Relaxed surfaces of Fe4Si4Th3Ce (P4mm)

Miller indices refer to the conventional cell with roughly a = 5.8 Å, c = 6.8 Å. A slab's termination, or an adsorbate's site, needn't be the most stable one. Unless it was free, the lattice is the bulk crystal's, which may come from another functional.

A (001) slab with N added as an adsorbate (Ce2Fe8NSi8Th6), relaxed in RPBE with the first 14 atoms held:
25
Lattice="5.7771 0 0 0 5.7771 0 0 0 26.8076" pbc="T T F"
Ce 0 0 6.619
Th 2.889 2.889 6.626
Si 2.889 0 7.467
Si 0 2.889 7.467
Fe 1.446 1.446 8.657
Fe 4.331 1.446 8.657
Fe 1.446 4.331 8.657
Fe 4.331 4.331 8.657
Si 0 0 9.872
Si 2.889 2.889 9.88
Th 2.889 0 10.82
Th 0 2.889 10.82
Ce 0 0 13.5
Th 2.889 2.889 13.488
Si 2.903 0.02 14.41
Si 5.757 2.874 14.41
Fe 1.469 4.309 15.521
Fe 1.449 1.443 15.593
Fe 4.323 1.454 15.625
Fe 4.334 4.328 15.593
Si 5.731 0.046 16.722
Si 2.887 2.89 16.822
Th 0.016 3.091 17.786
Th 2.687 5.761 17.786
N 0.418 5.359 18.414

A (001) slab with N added as an adsorbate (Ce2Fe8NSi8Th6), relaxed in RPBE with the first 14 atoms held:
25
Lattice="5.7771 0 0 0 5.7771 0 0 0 26.8076" pbc="T T F"
Ce 0 0 6.619
Th 2.889 2.889 6.626
Si 2.889 0 7.467
Si 0 2.889 7.467
Fe 1.446 1.446 8.657
Fe 4.331 1.446 8.657
Fe 1.446 4.331 8.657
Fe 4.331 4.331 8.657
Si 0 0 9.872
Si 2.889 2.889 9.88
Th 2.889 0 10.82
Th 0 2.889 10.82
Ce 0 0 13.5
Th 2.889 2.889 13.488
Si 0 2.904 14.409
Si 2.889 5.758 14.406
Fe 1.458 1.46 15.557
Fe 4.319 1.46 15.557
Fe 1.453 4.329 15.61
Fe 4.324 4.329 15.61
Si 0 5.723 16.722
Si 2.889 2.895 16.829
Th 2.889 0.034 17.743
Th 0 2.667 17.823
N 0 0.426 18.439

A (001) slab with N added as an adsorbate (Ce2Fe8NSi8Th6, net moment 0.6 μB), relaxed in RPBE with the first 14 atoms held:
25
Lattice="5.7771 0 0 0 5.7771 0 0 0 26.8076" pbc="T T F"
Th 2.889 0 6.622
Th 0 2.889 6.622
Si 0 0 7.491
Si 2.889 2.889 7.477
Fe 1.447 1.447 8.662
Fe 4.33 1.447 8.662
Fe 1.447 4.33 8.662
Fe 4.33 4.33 8.662
Si 2.889 0 9.898
Si 0 2.889 9.898
Ce 0 0 10.807
Th 2.889 2.889 10.82
Th 2.889 0 13.488
Th 0 2.889 13.488
Si 2.905 2.908 14.445
Si 5.757 5.761 14.444
Fe 1.472 1.416 15.549
Fe 4.334 1.436 15.623
Fe 1.451 4.328 15.623
Fe 4.329 4.337 15.658
Si 5.739 2.926 16.76
Si 2.889 5.769 16.837
Ce 0.013 0.215 17.789
Th 2.691 2.857 17.81
N 0.449 2.424 18.426
